Relaxed structures from a DFT study of these cases:
- a (100) superlattice of rutile TiO2 and GeO2; 3 and 3 cation planes in turn, stress-free
- rutile GeO2; stress-free

They can include metastable forms, forms that only their symmetry keeps from distorting, and reference structures, such as a clean host or a free molecule. Many lattices were held, and may come from another functional. Learned potentials proposed many of the starting structures, and made any amorphous part.

A crystal, started in the rutile structure (GeTiO4), relaxed in PBEsol with the lattice free:
{"group": "P2/m", "cell": {"a": 4.507, "b": 2.907, "c": 13.57, "beta": 90.11}, "sites": [["Ge", "1h", 0.5, 0.5, 0.5], ["Ge", "2m", 0.0003, 0, 0.6606], ["O", "2m", 0.2966, 0, 0.7615], ["O", "2m", 0.2997, 0, 0.1075], ["O", "2m", 0.313, 0, 0.4355], ["O", "2n", 0.189, 0.5, 0.5963], ["O", "2n", 0.1906, 0.5, 0.2757], ["O", "2n", 0.2031, 0.5, 0.9352], ["Ti", "1a", 0, 0, 0], ["Ti", "2n", 0.4978, 0.5, 0.1726]]}

A crystal, started in the rutile structure (GeTiO4), relaxed in r2SCAN+rVV10 with the lattice free:
{"group": "P2/m", "cell": {"a": 4.487, "b": 2.909, "c": 13.531, "beta": 90.14}, "sites": [["Ge", "1h", 0.5, 0.5, 0.5], ["Ge", "2m", 0.0002, 0, 0.66], ["O", "2m", 0.2952, 0, 0.7606], ["O", "2m", 0.2986, 0, 0.1082], ["O", "2m", 0.3118, 0, 0.4357], ["O", "2n", 0.1905, 0.5, 0.5959], ["O", "2n", 0.1906, 0.5, 0.2766], ["O", "2n", 0.2043, 0.5, 0.9352], ["Ti", "1a", 0, 0, 0], ["Ti", "2n", 0.4979, 0.5, 0.1733]]}

A crystal, started in the rutile structure (GeTiO4), relaxed in LDA with the lattice free:
{"group": "P2/m", "cell": {"a": 4.463, "b": 2.888, "c": 13.449, "beta": 90.11}, "sites": [["Ge", "1h", 0.5, 0.5, 0.5], ["Ge", "2m", 0.0002, 0, 0.6604], ["O", "2m", 0.2959, 0, 0.7612], ["O", "2m", 0.2981, 0, 0.1077], ["O", "2m", 0.3125, 0, 0.4354], ["O", "2n", 0.1896, 0.5, 0.596], ["O", "2n", 0.1911, 0.5, 0.2759], ["O", "2n", 0.2046, 0.5, 0.9353], ["Ti", "1a", 0, 0, 0], ["Ti", "2n", 0.4976, 0.5, 0.1727]]}
